Relaxed surfaces of CaAl3 (R-3m)

Miller indices refer to the conventional cell with roughly a = 5.6 Å, c = 26.9 Å. A slab's termination, or an adsorbate's site, needn't be the most stable one. Unless it was free, the lattice is the bulk crystal's, which may come from another functional.

A (10-11) slab (54 Al and 18 Ca atoms), relaxed in r2SCAN:
72
Lattice="9.4496 0 0 3.3574 10.7533 0 0 0 29.4142" pbc="T T F"
Ca 9.414 0.012 7.827
Al 8.313 3.125 7.94
Al 10.071 8.817 7.926
Ca 5.858 1.116 8.123
Ca 7.724 6.43 8.125
Al 1.215 2.77 9.039
Al 2.783 7.8 9.034
Al 2.854 0.625 9.51
Al 4.703 5.957 9.54
Al 5.38 8.584 9.484
Al 3.809 3.185 9.575
Al 8.091 9.269 9.85
Al 6.458 3.881 9.889
Al 8.283 1.81 10.333
Al 9.064 4.558 10.328
Al 2.247 5.207 10.274
Al 9.888 7.233 10.318
Al 10.789 9.92 10.325
Al 3.98 10.525 10.815
Ca 5.246 1.303 11.611
Ca 6.957 6.68 11.592
Al 4.495 4.504 11.906
Al 6.302 9.826 11.909
Ca 1.694 2.495 12.34
Ca 3.313 7.716 12.273
Al 9.979 5.738 12.641
Al 8.177 0.391 12.672
Ca 7.582 3.542 13.014
Ca 9.256 8.902 13.025
Al 4.39 10.382 13.832
Al 2.76 5.07 14.014
Al 3.681 0.301 14.283
Al 4.568 3.028 14.27
Al 5.421 5.653 14.271
Al 6.263 8.403 14.281
Al 6.404 0.951 14.707
Al 8.082 6.328 14.707
Al 9.126 1.601 15.131
Al 9.902 4.252 15.133
Al 10.743 7.003 15.143
Al 11.597 9.627 15.144
Al 3.955 7.586 15.4
Al 2.325 2.273 15.582
Ca 6.908 3.753 16.389
Ca 8.583 9.114 16.4
Al 4.63 1.512 16.742
Al 6.186 6.918 16.773
Ca 3.402 4.939 17.141
Ca 5.021 10.161 17.075
Al 9.862 2.83 17.505
Al 11.67 8.152 17.508
Ca 7.561 0.599 17.803
Ca 9.208 5.976 17.822
Al 2.735 2.13 18.599
Al 4.524 0.092 19.081
Al 5.375 2.735 19.09
Al 6.277 5.422 19.097
Al 4.468 7.449 19.141
Al 7.1 8.098 19.086
Al 9.707 8.774 19.526
Al 8.073 3.386 19.564
Al 12.356 9.47 19.839
Al 0.503 1.277 19.905
Al 1.335 4.072 19.93
Al 11.462 6.699 19.874
Al 3.932 4.856 20.38
Al 5.5 9.885 20.376
Ca 6.949 0.786 21.291
Ca 8.441 6.225 21.289
Al 6.093 3.838 21.488
Al 7.851 9.53 21.474
Ca 3.393 1.89 21.587

A (10-11) slab (27 Al and 9 Ca atoms), relaxed in r2SCAN with the first 14 atoms held:
36
Lattice="5.6326 0 0 -2.8163 9.0201 0 0 0 29.048" pbc="T T F"
Al 0 3.037 11.942
Ca 2.816 0.879 12.308
Al 2.816 7.742 12.674
Ca 0 6.174 12.991
Al 0 1.125 13.916
Al 1.383 3.469 14.299
Al 4.249 3.469 14.299
Al 2.816 5.829 14.707
Al -1.383 8.189 15.116
Al 1.383 8.189 15.116
Al 2.816 1.513 15.498
Ca 0 5.484 16.423
Al 2.816 3.916 16.74
Ca 0 1.759 17.106
Ca 2.816 8.97 7.739
Al 0 7.043 7.862
Ca 2.816 5.279 8.123
Al 2.816 0.363 9.129
Al 1.432 2.615 9.502
Al 4.201 2.615 9.502
Al 0 4.988 9.876
Al -1.437 7.302 10.287
Al 1.437 7.302 10.287
Al 0 0.638 10.718
Ca 2.816 4.623 11.599
Al 0 8.659 17.497
Ca 2.816 7.023 17.793
Al 2.816 2.016 18.975
Al 1.424 4.338 19.073
Al 4.209 4.338 19.073
Al 0 6.689 19.546
Al -1.474 9 19.863
Al 1.474 9 19.863
Al 0 2.309 20.352
Ca 2.816 6.258 21.288
Al 0 4.682 21.42

A (01-12) slab (27 Al and 9 Ca atoms), relaxed in r2SCAN:
36
Lattice="5.6326 0 0 0 9.4496 0 0 0 27.2808" pbc="T T F"
Al 2.816 0.505 7.607
Ca 0 5.743 7.631
Al 1.352 2.681 7.65
Al 4.281 2.681 7.65
Al 2.816 7.405 8.261
Al 2.816 4.636 8.933
Ca 0 0.008 9.085
Al 2.816 2.02 9.909
Ca 0 3.574 10.404
Al 1.368 6.538 10.5
Al 4.265 6.538 10.5
Al 2.816 8.836 10.577
Al 1.437 1.204 12.128
Al 4.196 1.204 12.128
Al 0 8.366 12.098
Ca 2.816 4.233 12.322
Al 0 5.753 12.825
Al 0 3.046 13.64
Ca 2.816 7.771 13.64
Al 0 0.34 14.455
Ca 2.816 1.859 14.959
Al 1.437 4.888 15.152
Al 4.196 4.888 15.152
Al 0 7.176 15.183
Al 2.816 6.705 16.704
Al 1.368 9.003 16.781
Al 4.265 9.003 16.781
Ca 0 2.518 16.877
Al 2.816 4.072 17.372
Ca 0 6.084 18.196
Al 2.816 1.456 18.348
Al 2.816 8.137 19.02
Al 1.352 3.411 19.631
Al 4.281 3.411 19.631
Ca 0 0.349 19.65
Al 2.816 5.587 19.674

A (0001) slab (18 Al and 6 Ca atoms), relaxed in r2SCAN with the first 11 atoms held:
24
Lattice="5.6326 0 0 -2.8163 4.878 0 0 0 30.6251" pbc="T T F"
Al 0 3.252 11.995
Ca 0 0 12.643
Al 2.816 0.029 14.243
Al 1.433 2.425 14.243
Al 4.2 2.425 14.243
Ca 0 0 16.431
Al 0 3.252 16.382
Al 2.816 1.626 16.48
Al -1.383 2.453 18.619
Al 1.383 2.453 18.619
Al 0 4.849 18.619
Al 0 0 7.469
Al 0 3.252 7.521
Ca 2.816 1.626 7.766
Al 0 1.597 9.726
Al -1.434 4.08 9.726
Al 1.434 4.08 9.726
Ca 2.816 1.626 11.377
Ca 0 0 20.197
Al 2.816 1.626 20.892
Ca 0 3.252 21.626
Al 1.404 0.811 23.128
Al 4.229 0.811 23.128
Al 2.816 3.257 23.128

A (11-26) slab (45 Al and 15 Ca atoms), relaxed in r2SCAN:
60
Lattice="9.756 0 0 3.252 10.5093 0 0 0 26.9401" pbc="T T F"
Al 9.844 3.278 7.774
Ca 4.794 4.683 8.245
Al 7.418 2.514 8.647
Al 2.393 2.417 8.703
Al 11.315 5.245 8.72
Al 6.654 10.396 8.708
Al 9.655 10.506 8.693
Ca 0.059 0.068 8.784
Al 5.693 7.935 8.756
Al 10.606 8.013 8.794
Ca 8.196 5.825 8.928
Al 3.274 7.192 9.722
Al 4.832 1.854 9.861
Ca 9.74 3.196 10.873
Al 6.484 3.743 11.006
Al 5.667 6.367 10.997
Al 2.462 1.077 11.062
Al 7.337 1.064 11.084
Al 10.518 6.433 11.109
Al 4.897 8.99 11.134
Al 11.454 8.96 11.115
Ca 8.184 9.018 11.183
Ca 3.233 4.303 11.376
Al 9.743 0.318 12.289
Al 8.143 5.673 12.268
Ca 4.898 1.696 13.122
Al 6.451 7.455 13.393
Al 1.626 2.236 13.47
Al 5.658 4.873 13.464
Al 10.536 4.903 13.463
Ca 3.252 7.49 13.47
Al 9.808 7.525 13.547
Al 5.724 10.078 13.478
Al 10.602 10.108 13.477
Ca 8.11 2.776 13.818
Al 3.265 4.153 14.651
Al 8.117 9.308 14.672
Ca 9.775 0.169 15.564
Al 4.806 6.021 15.826
Ca 8.076 5.962 15.757
Al 11.363 5.991 15.806
Al 5.742 8.548 15.831
Al 6.524 0.728 15.934
Al 5.671 3.408 15.856
Al 10.546 3.395 15.879
Al 10.593 8.614 15.943
Ca 3.268 1.276 16.068
Al 8.176 2.617 17.079
Al 3.23 7.789 17.218
Ca 8.064 9.156 18.012
Al 5.654 6.968 18.146
Al 0.859 2.055 18.237
Ca 3.193 4.404 18.156
Al 6.605 4.475 18.247
Al 9.606 4.585 18.233
Al 10.567 7.045 18.184
Al 4.945 9.736 18.22
Al 5.59 1.957 18.293
Ca 11.466 10.298 18.695
Al 3.164 1.194 19.166

A (10-14) slab (27 Al and 9 Ca atoms), relaxed in r2SCAN:
36
Lattice="5.6326 0 0 0 11.0009 0 0 0 26.278" pbc="T T F"
Ca 0 7.325 7.552
Al 0 1.444 7.982
Al 0 4.032 7.975
Al 1.428 10.234 8.549
Al 4.205 10.234 8.549
Ca 2.816 2.301 9.186
Al 2.816 7.911 9.17
Al 1.417 5.517 9.777
Al 4.215 5.517 9.777
Al 0 0.519 10.528
Al 0 3.249 10.535
Ca 0 8.263 10.845
Ca 2.816 10.289 11.489
Al 2.816 4.315 11.788
Al 2.816 6.998 11.833
Al 1.432 2.048 12.495
Al 4.2 2.048 12.495
Ca 0 5.233 13.139
Al 0 10.733 13.139
Al 1.432 8.418 13.783
Al 4.2 8.418 13.783
Al 2.816 3.468 14.445
Al 2.816 6.151 14.49
Ca 2.816 0.177 14.789
Ca 0 2.204 15.433
Al 0 7.217 15.743
Al 0 9.947 15.75
Al 1.417 4.949 16.501
Al 4.215 4.949 16.501
Al 2.816 2.555 17.108
Ca 2.816 8.165 17.092
Al 1.428 0.232 17.729
Al 4.205 0.232 17.729
Al 0 6.434 18.303
Al 0 9.022 18.296
Ca 0 3.141 18.726

A (01-15) slab (54 Al and 18 Ca atoms), relaxed in r2SCAN:
72
Lattice="11.2652 0 0 2.8163 12.0339 0 0 0 25.8093" pbc="T T F"
Al 7.073 8.782 7.837
Al 9.871 8.771 7.86
Ca 2.825 11.903 7.855
Al 12.665 8.947 7.989
Al 4.254 8.959 7.987
Ca 5.655 6.039 8.382
Ca 11.272 6.03 8.38
Al 11.033 11.041 8.604
Al 5.902 11.059 8.558
Al 2.688 1.58 9.043
Al 8.593 1.574 9.063
Al 2.833 4.353 9.239
Al 8.447 4.37 9.233
Al 2.833 7.138 9.506
Al 8.458 7.247 9.633
Al 8.468 10.159 9.697
Ca 5.642 2.724 9.91
Ca 11.272 2.823 10.077
Al 2.823 9.783 10.155
Al 4.155 0.038 10.841
Al 4.248 11.996 10.812
Al 12.665 11.988 10.826
Al 7.119 0.035 10.853
Ca 5.739 8.825 11.099
Ca 11.2 8.762 11.164
Al 1.394 5.516 11.327
Al 4.265 5.47 11.324
Al 7.009 5.466 11.32
Al 9.898 5.496 11.294
Ca 2.842 2.673 12.109
Ca 8.432 2.684 12.118
Al 2.87 7.633 12.261
Al 8.443 7.534 12.402
Al 8.45 10.282 12.574
Al 2.805 10.33 12.72
Al 5.633 1.074 12.905
Al 11.265 1.074 12.905
Al 11.277 3.852 13.089
Al 5.632 3.899 13.235
Al 5.638 6.648 13.407
Al 11.212 6.548 13.548
Ca 5.649 11.498 13.692
Ca 11.24 11.509 13.701
Al 4.183 8.685 14.515
Al 7.072 8.716 14.489
Al 9.816 8.712 14.485
Al 12.687 8.665 14.483
Ca 2.881 5.419 14.645
Ca 8.342 5.356 14.71
Al 4.147 2.112 14.957
Al 7.11 2.109 14.969
Al 1.417 2.194 14.983
Al 9.833 2.185 14.997
Al 11.259 4.398 15.654
Ca 2.809 11.358 15.732
Ca 8.44 11.457 15.899
Al 5.613 4.022 16.113
Al 5.624 6.935 16.176
Al 11.248 7.044 16.303
Al 5.634 9.811 16.577
Al 11.249 9.828 16.57
Al 2.673 0.574 16.747
Al 8.578 0.568 16.766
Al 3.048 3.14 17.206
Al 8.18 3.123 17.251
Ca 8.426 8.142 17.427
Ca 2.809 8.151 17.43
Al 1.416 5.234 17.82
Al 9.828 5.223 17.823
Al 4.21 5.411 17.95
Ca 11.257 2.278 17.955
Al 7.008 5.399 17.973

A (01-18) slab (36 Al and 12 Ca atoms), relaxed in r2SCAN:
48
Lattice="5.6326 0 0 0 15.7457 0 0 0 25.1152" pbc="T T F"
Al 2.816 1.216 7.581
Al 0 5.169 7.758
Ca 2.816 9.695 7.926
Al 1.398 12.579 8.079
Al 4.235 12.579 8.079
Al 0 7.81 8.425
Ca 0 0.087 8.476
Ca 2.816 6.11 8.727
Al 1.402 3.159 8.762
Al 4.231 3.159 8.762
Al 2.816 14.554 9.175
Al 0 10.555 9.313
Al 2.816 1.255 10.311
Al 0 13.115 10.342
Al 1.448 8.5 10.667
Al 4.185 8.5 10.667
Ca 0 5.569 10.861
Al 2.816 3.856 11.157
Ca 2.816 11.74 11.206
Ca 0 2.146 11.587
Al 1.436 14.989 11.619
Al 4.196 14.989 11.619
Al 2.816 6.506 12.085
Al 0 10.329 12.091
Al 2.816 9.072 13.024
Al 0 12.896 13.031
Ca 2.816 1.511 13.529
Al 1.38 4.413 13.496
Al 4.253 4.413 13.496
Ca 0 7.661 13.909
Al 0 15.546 13.958
Ca 2.816 13.833 14.254
Al 1.369 10.901 14.448
Al 4.264 10.901 14.448
Al 0 2.401 14.805
Al 2.816 6.287 14.773
Al 2.816 8.846 15.802
Al 0 4.848 15.941
Al 1.414 0.498 16.353
Al 4.218 0.498 16.353
Ca 0 13.292 16.389
Ca 2.816 3.569 16.639
Al 2.816 11.591 16.691
Al 1.419 6.823 17.036
Al 4.214 6.823 17.036
Ca 0 9.707 17.19
Al 2.816 14.233 17.357
Al 0 2.44 17.535

A (02-21) slab (45 Al and 15 Ca atoms), relaxed in r2SCAN with the first 19 atoms held:
60
Lattice="5.6326 0 0 -2.8163 17.8191 0 0 0 26.7637" pbc="T T F"
Al -1.383 10.645 11.339
Al 1.383 10.645 11.339
Al 0 1.731 11.381
Ca 2.816 3.327 11.499
Al 2.816 8.439 11.967
Al 2.816 12.808 12.368
Al 2.816 17.177 12.768
Ca 0 4.47 13.236
Al 2.816 6.065 13.354
Al -1.383 14.971 13.397
Al 1.383 14.971 13.397
Ca 0 8.242 13.582
Al 1.383 1.513 13.767
Al 4.249 1.513 13.767
Al 2.816 10.418 13.81
Ca 0 12.014 13.928
Al 0 17.126 14.396
Al 2.816 3.676 14.796
Al 2.816 8.045 15.197
Al -0.003 13.219 7.712
Al 0.004 17.611 8.01
Ca 2.818 4.864 8.285
Al 0.005 6.564 8.513
Al -1.423 15.347 8.484
Al 1.421 15.346 8.487
Ca 2.816 8.635 8.825
Ca 2.814 12.491 8.938
Al 1.472 1.921 8.993
Al 4.164 1.923 8.986
Al 0.003 10.849 8.965
Al 2.816 17.536 9.272
Al -0.001 4.117 9.908
Al -0.001 8.504 10.335
Al 1.448 6.259 10.918
Al 4.186 6.257 10.915
Ca 0.001 13.615 10.89
Al 2.817 15.248 10.892
Ca -0.001 17.371 11.236
Ca 2.814 13.128 15.671
Al 1.398 5.825 15.85
Al -0.002 14.797 15.815
Al 4.234 5.823 15.851
Ca 2.817 16.899 15.911
Al 2.814 1.25 16.246
Al -1.454 10.219 16.251
Al 1.45 10.22 16.253
Ca -0.002 2.877 16.363
Al -0.003 8.01 16.733
Al 0 12.355 17.271
Al 0.002 16.7 17.943
Ca 2.816 3.988 18.235
Al 0.002 5.791 18.212
Al -1.472 14.498 18.207
Al 1.467 14.495 18.216
Ca 2.812 7.828 18.325
Al 1.385 1.061 18.602
Al 4.243 1.064 18.606
Al -0.003 9.875 18.659
Ca 2.815 11.557 18.897
Al 2.809 16.625 19.149

A (11-20) slab (36 Al and 12 Ca atoms), relaxed in r2SCAN:
48
Lattice="9.4496 0 0 -3.3574 9.1601 0 0 0 26.2355" pbc="T T F"
Al 6.718 1.545 7.672
Al -0.626 7.615 7.672
Ca 3.575 1.362 8.732
Ca 2.517 7.798 8.732
Al -1.077 3.196 8.812
Al 7.169 5.964 8.812
Al 5.667 3.742 8.859
Al 0.425 5.418 8.859
Ca 0 0 9.052
Al 3.046 4.58 9.061
Al 6.56 1.566 10.336
Al 1.194 3.061 10.287
Al 4.898 6.099 10.287
Al -0.467 7.594 10.336
Al 4.725 0 11.665
Al 2.022 0.756 11.687
Ca 4.194 3.245 11.742
Ca -1.679 4.58 11.749
Ca 1.898 5.915 11.742
Al 4.071 8.404 11.687
Al 8.836 1.586 11.776
Al -2.744 7.574 11.776
Al 6.526 1.521 13.136
Al 1.245 3.059 13.1
Al 4.847 6.101 13.1
Al -0.434 7.639 13.136
Ca 0 0 14.487
Ca 3.576 1.335 14.493
Al -1.066 2.994 14.46
Al 5.749 3.824 14.548
Al 0.343 5.336 14.548
Al 7.158 6.167 14.46
Ca 2.516 7.825 14.493
Al 3.046 4.58 14.571
Al 6.576 1.519 15.948
Al 1.211 3.014 15.899
Al 4.881 6.146 15.899
Al -0.484 7.641 15.948
Al 4.725 0 17.175
Ca -1.679 4.58 17.183
Al 2.104 0.838 17.376
Al 8.848 1.384 17.423
Al -2.756 7.776 17.423
Al 3.988 8.322 17.376
Ca 4.196 3.218 17.503
Ca 1.896 5.942 17.503
Al 1.053 3.035 18.563
Al 5.039 6.125 18.563

A (1 0 -1 10) slab (45 Al and 15 Ca atoms), relaxed in r2SCAN:
60
Lattice="5.6326 0 0 0 18.5231 0 0 0 28.1805" pbc="T T F"
Al 0 15.424 7.768
Ca 0 1.81 8.561
Al 0 13.025 8.676
Al 1.431 17.426 8.805
Al 4.202 17.426 8.805
Al 0 4.886 9.492
Ca 2.816 14.335 9.462
Al 2.816 1.022 9.901
Al 1.436 11.271 10.058
Al 4.197 11.271 10.058
Ca 0 8.215 10.19
Al 0 15.72 10.406
Ca 2.816 5.964 10.603
Al 1.424 3.135 11.052
Al 4.209 3.135 11.052
Al 2.816 17.184 11.146
Al 2.816 9.293 11.421
Al 0 13.227 11.392
Ca 0 0.043 11.926
Al 0 5.329 12.13
Al 2.816 1.391 12.668
Ca 2.816 12.468 12.72
Al 1.438 15.409 12.656
Al 4.194 15.409 12.656
Ca 0 10.369 12.904
Al 1.382 7.452 13.179
Al 4.25 7.452 13.179
Al 0 2.875 13.389
Al 2.816 17.478 13.897
Ca 2.816 4.282 14.09
Al 0 13.544 14.09
Al 2.816 9.61 14.284
Al 0 5.689 14.791
Al 1.382 1.112 15.001
Al 4.25 1.112 15.001
Ca 0 16.718 15.276
Al 2.816 7.173 15.513
Al 1.438 11.678 15.524
Al 4.194 11.678 15.524
Ca 2.816 14.619 15.46
Al 0 3.235 16.051
Ca 0 8.521 16.255
Al 0 13.86 16.789
Al 2.816 17.794 16.76
Al 2.816 9.903 17.034
Al 1.424 5.429 17.128
Al 4.209 5.429 17.128
Ca 2.816 2.6 17.577
Al 0 11.367 17.774
Ca 0 0.349 17.99
Al 1.436 15.816 18.123
Al 4.197 15.816 18.123
Al 2.816 7.542 18.279
Al 0 3.678 18.688
Ca 2.816 12.752 18.719
Al 1.431 9.662 19.375
Al 4.202 9.662 19.375
Al 0 14.062 19.504
Ca 0 6.754 19.619
Al 0 11.663 20.413

A (02-21) slab (90 Al and 30 Ca atoms), relaxed in r2SCAN:
120
Lattice="11.2652 0 0 -2.8163 17.8191 0 0 0 27.1641" pbc="T T F"
Al 0 13.226 7.698
Al -0.002 17.61 8.027
Al 5.641 17.685 7.993
Ca 2.818 4.879 8.286
Ca 8.45 4.902 8.284
Al -1.464 15.338 8.445
Al 0.002 6.574 8.52
Al 5.637 6.591 8.521
Al 1.459 15.343 8.452
Al 4.267 15.439 8.572
Al 6.993 15.428 8.556
Ca 2.829 8.637 8.84
Ca 8.442 8.641 8.837
Al 5.63 10.659 8.943
Al 0 10.865 8.94
Ca 2.859 12.494 8.887
Ca 8.403 12.493 8.894
Al 1.476 1.937 8.989
Al 4.155 1.939 8.967
Al 7.106 1.969 8.988
Al 9.799 1.972 8.991
Al 2.809 17.574 9.228
Al 8.449 17.569 9.194
Al 0.005 4.116 9.913
Al 5.627 4.109 9.9
Al -0.001 8.513 10.341
Al 5.637 8.46 10.446
Ca 5.631 13.612 10.801
Al 4.176 6.248 10.923
Al 7.09 6.248 10.928
Al 1.437 6.269 10.934
Al 9.833 6.265 10.935
Ca -0.003 13.628 10.859
Al 2.821 15.257 10.892
Al 8.442 15.263 10.887
Ca -0.006 17.383 11.229
Ca 5.631 17.39 11.231
Al -1.408 10.661 11.303
Al 1.404 10.663 11.305
Al 4.235 10.652 11.302
Al 7.027 10.657 11.302
Al 0.001 1.667 11.364
Al 5.641 1.679 11.365
Ca 2.817 3.334 11.501
Ca 8.452 3.344 11.503
Al 2.818 8.432 11.973
Al 8.44 8.434 11.972
Al 2.82 12.819 12.339
Al 8.435 12.821 12.337
Al 2.807 17.169 12.806
Al 8.448 17.165 12.809
Ca 5.634 4.45 13.249
Ca 0.002 4.461 13.251
Al 2.817 6.033 13.364
Al 8.451 6.038 13.364
Al -1.387 14.972 13.392
Al 1.38 14.966 13.39
Al 4.25 14.965 13.384
Al 7.009 14.967 13.387
Ca 0 8.242 13.582
Ca 5.633 8.242 13.582
Al 1.387 1.511 13.772
Al 4.256 1.517 13.777
Al 7.015 1.518 13.78
Al 9.885 1.518 13.774
Al 2.814 10.446 13.8
Al 8.448 10.451 13.8
Ca -0.002 12.023 13.913
Ca 5.632 12.033 13.915
Al 0.001 17.138 14.355
Al 5.642 17.134 14.358
Al 2.83 3.663 14.828
Al 8.445 3.665 14.825
Al 2.826 8.05 15.192
Al 8.447 8.052 15.191
Ca 2.814 13.14 15.661
Ca 8.448 13.15 15.663
Al -0.001 14.817 15.8
Al 5.624 14.805 15.799
Al 1.408 5.823 15.861
Al 4.238 5.827 15.862
Al 7.03 5.832 15.862
Al 9.861 5.821 15.859
Ca 2.818 16.913 15.933
Ca 8.455 16.92 15.935
Al -1.437 10.215 16.23
Al 1.432 10.219 16.229
Al 4.175 10.236 16.236
Al 7.089 10.236 16.241
Al 2.824 1.221 16.277
Al 8.444 1.227 16.273
Ca 0.003 2.856 16.305
Ca 5.634 2.872 16.363
Al 5.628 8.023 16.718
Al 0.001 7.971 16.823
Al -0.005 12.367 17.251
Al 5.638 12.375 17.264
Al 5.64 16.729 17.936
Al 0 16.734 17.97
Al 0 5.619 18.224
Al 5.636 5.825 18.221
Al -1.476 14.547 18.175
Al 1.467 14.511 18.173
Al 4.159 14.515 18.176
Al 7.11 14.544 18.197
Ca 2.863 3.991 18.27
Ca 8.406 3.99 18.277
Ca 2.823 7.842 18.327
Ca 8.436 7.847 18.324
Al 6.998 1.045 18.593
Al 4.272 1.056 18.608
Al -0.002 9.91 18.644
Al 5.628 9.892 18.643
Al 1.464 1.146 18.719
Al 9.806 1.141 18.712
Ca 2.816 11.582 18.88
Ca 8.447 11.605 18.878
Al 8.451 16.693 19.137
Al 2.808 16.618 19.171
Al 0 3.258 19.466
